Relaxed structures: LaBi2O4Br

In LaBi2O4Br, every Bi atom was replaced by As or Sb. Each began in the structure of LaBi2O4Br, and the atoms and the lattice relaxed within its symmetry.

LaBi2O4Br (P4/mmm), relaxed in HSE06 (our DFT code):
{"group": "P4/mmm", "cell": {"a": 3.962, "c": 9.427}, "sites": [["Bi", "2h", 0.5, 0.5, 0.2721], ["Br", "1b", 0, 0, 0.5], ["La", "1a", 0, 0, 0], ["O", "4i", 0, 0.5, 0.1604]]}

LaBi2O4Br (P4/mmm), relaxed in LDA (VASP):
{"group": "P4/mmm", "cell": {"a": 3.928, "c": 9.091}, "sites": [["Bi", "2h", 0.5, 0.5, 0.2816], ["Br", "1b", 0, 0, 0.5], ["La", "1a", 0, 0, 0], ["O", "4i", 0, 0.5, 0.1633]]}

LaBi2O4Br (P4/mmm), relaxed in r2SCAN+D3(BJ) (our DFT code):
{"group": "P4/mmm", "cell": {"a": 3.961, "c": 9.295}, "sites": [["Bi", "2h", 0.5, 0.5, 0.2768], ["Br", "1b", 0, 0, 0.5], ["La", "1a", 0, 0, 0], ["O", "4i", 0, 0.5, 0.1627]]}

LaBi2O4Br (P4/mmm), relaxed in CAM-B3LYP (our DFT code):
{"group": "P4/mmm", "cell": {"a": 3.975, "c": 9.564}, "sites": [["Bi", "2h", 0.5, 0.5, 0.2688], ["Br", "1b", 0, 0, 0.5], ["La", "1a", 0, 0, 0], ["O", "4i", 0, 0.5, 0.1591]]}

LaBi2O4Br (P4/mmm), relaxed in vdW-DF-cx (SIESTA):
{"group": "P4/mmm", "cell": {"a": 3.997, "c": 9.194}, "sites": [["Bi", "2h", 0.5, 0.5, 0.2821], ["Br", "1b", 0, 0, 0.5], ["La", "1a", 0, 0, 0], ["O", "4i", 0, 0.5, 0.1617]]}

LaAs2O4Br (P4/mmm), unstable to distortion according to a learned potential, relaxed in PBEsol (GPAW):
{"group": "P4/mmm", "cell": {"a": 3.712, "c": 8.853}, "sites": [["As", "2h", 0.5, 0.5, 0.2779], ["Br", "1b", 0, 0, 0.5], ["La", "1a", 0, 0, 0], ["O", "4i", 0, 0.5, 0.1788]]}

LaAs2O4Br (P4/mmm), unstable to distortion according to a learned potential, relaxed in r2SCAN (our DFT code):
{"group": "P4/mmm", "cell": {"a": 3.725, "c": 9.024}, "sites": [["As", "2h", 0.5, 0.5, 0.2732], ["Br", "1b", 0, 0, 0.5], ["La", "1a", 0, 0, 0], ["O", "4i", 0, 0.5, 0.1769]]}

LaAs2O4Br (P4/mmm), unstable to distortion according to a learned potential, relaxed in LDA (VASP):
{"group": "P4/mmm", "cell": {"a": 3.678, "c": 8.74}, "sites": [["As", "2h", 0.5, 0.5, 0.2801], ["Br", "1b", 0, 0, 0.5], ["La", "1a", 0, 0, 0], ["O", "4i", 0, 0.5, 0.1801]]}

LaAs2O4Br (P4/mmm), unstable to distortion according to a learned potential, relaxed in CAM-B3LYP (our DFT code):
{"group": "P4/mmm", "cell": {"a": 3.72, "c": 9.157}, "sites": [["As", "2h", 0.5, 0.5, 0.2695], ["Br", "1b", 0, 0, 0.5], ["La", "1a", 0, 0, 0], ["O", "4i", 0, 0.5, 0.1744]]}

LaAs2O4Br (P4/mmm), unstable to distortion according to a learned potential, relaxed in vdW-DF-cx (SIESTA):
{"group": "P4/mmm", "cell": {"a": 3.762, "c": 8.806}, "sites": [["As", "2h", 0.5, 0.5, 0.2823], ["Br", "1b", 0, 0, 0.5], ["La", "1a", 0, 0, 0], ["O", "4i", 0, 0.5, 0.1782]]}

LaSb2O4Br (P4/mmm), relaxed in r2SCAN (our DFT code):
{"group": "P4/mmm", "cell": {"a": 3.876, "c": 9.268}, "sites": [["Br", "1b", 0, 0, 0.5], ["La", "1a", 0, 0, 0], ["O", "4i", 0, 0.5, 0.1672], ["Sb", "2h", 0.5, 0.5, 0.2752]]}

LaSb2O4Br (P4/mmm), relaxed in LDA (VASP):
{"group": "P4/mmm", "cell": {"a": 3.828, "c": 8.945}, "sites": [["Br", "1b", 0, 0, 0.5], ["La", "1a", 0, 0, 0], ["O", "4i", 0, 0.5, 0.1703], ["Sb", "2h", 0.5, 0.5, 0.2829]]}

LaSb2O4Br (P4/mmm), relaxed in r2SCAN+D3(BJ) (our DFT code):
{"group": "P4/mmm", "cell": {"a": 3.863, "c": 9.163}, "sites": [["Br", "1b", 0, 0, 0.5], ["La", "1a", 0, 0, 0], ["O", "4i", 0, 0.5, 0.1688], ["Sb", "2h", 0.5, 0.5, 0.2781]]}

LaSb2O4Br (P4/mmm), relaxed in CAM-B3LYP (our DFT code):
{"group": "P4/mmm", "cell": {"a": 3.877, "c": 9.432}, "sites": [["Br", "1b", 0, 0, 0.5], ["La", "1a", 0, 0, 0], ["O", "4i", 0, 0.5, 0.1645], ["Sb", "2h", 0.5, 0.5, 0.2702]]}

LaSb2O4Br (P4/mmm), relaxed in vdW-DF-cx (SIESTA):
{"group": "P4/mmm", "cell": {"a": 3.908, "c": 9.031}, "sites": [["Br", "1b", 0, 0, 0.5], ["La", "1a", 0, 0, 0], ["O", "4i", 0, 0.5, 0.1682], ["Sb", "2h", 0.5, 0.5, 0.2843]]}
